Relaxed point defects in Ti8N5 (P-4m2)

Each is one defect in a periodic cell, named by the atoms that it adds and removes. Nearby atoms may have rearranged, and its site needn't be the most stable one. Unless it was free, the lattice is the bulk crystal's, which may come from another functional.

One interstitial H atom (HN20Ti32, net moment 1.2 μB), relaxed in r2SCAN with the lattice free:
53
Lattice="8.3725 0 0 -4.1862 -4.1862 8.5604 -16.7449 -16.7449 17.1208" pbc="T T T"
Ti 2.087 -2.092 2.175
Ti 6.279 -2.092 2.175
Ti -0.003 -2.095 4.142
Ti 4.183 -2.083 4.154
N -2.092 -2.094 4.268
N 2.086 -2.094 4.268
Ti -2.081 -4.191 4.382
Ti 2.075 -4.191 4.382
N -2.092 -4.191 6.411
N 2.085 -4.191 6.411
Ti -4.189 -4.191 6.476
Ti -0.003 -4.191 6.485
Ti -2.097 -4.191 8.409
Ti 2.091 -4.191 8.409
N -6.283 -6.284 8.548
N -2.096 -6.284 8.548
N -4.189 -4.191 8.543
N -0.003 -4.191 8.548
Ti -4.189 -6.284 8.678
Ti -0.003 -6.285 8.687
Ti -8.376 -8.377 10.621
Ti -4.189 -8.377 10.611
Ti -10.471 -10.477 10.736
Ti -6.28 -10.477 10.736
N -4.189 -6.284 10.678
N -0.003 -6.28 10.685
Ti -8.376 -10.486 12.714
Ti -4.189 -10.474 12.703
N -10.473 -10.475 12.828
N -6.278 -10.475 12.828
H -8.376 -8.377 12.828
Ti -10.472 -12.564 12.954
Ti -6.279 -12.564 12.954
Ti -6.276 -10.473 14.921
Ti -2.103 -10.473 14.921
N -10.469 -12.564 14.979
Ti -8.376 -12.564 15.046
N -6.282 -12.564 14.979
Ti -12.562 -12.564 15.051
Ti -10.469 -12.564 16.979
Ti -6.282 -12.564 16.979
N -14.654 -14.657 17.109
N -10.469 -14.657 17.109
N -12.562 -12.564 17.114
N -8.376 -12.564 17.109
Ti -12.562 -14.656 17.248
Ti -8.376 -14.657 17.238
Ti -16.748 -16.75 19.166
Ti -12.562 -16.75 19.172
N -12.562 -14.661 19.246
N -8.376 -14.657 19.238
Ti -18.835 -18.84 23.481
Ti -14.661 -18.84 23.481
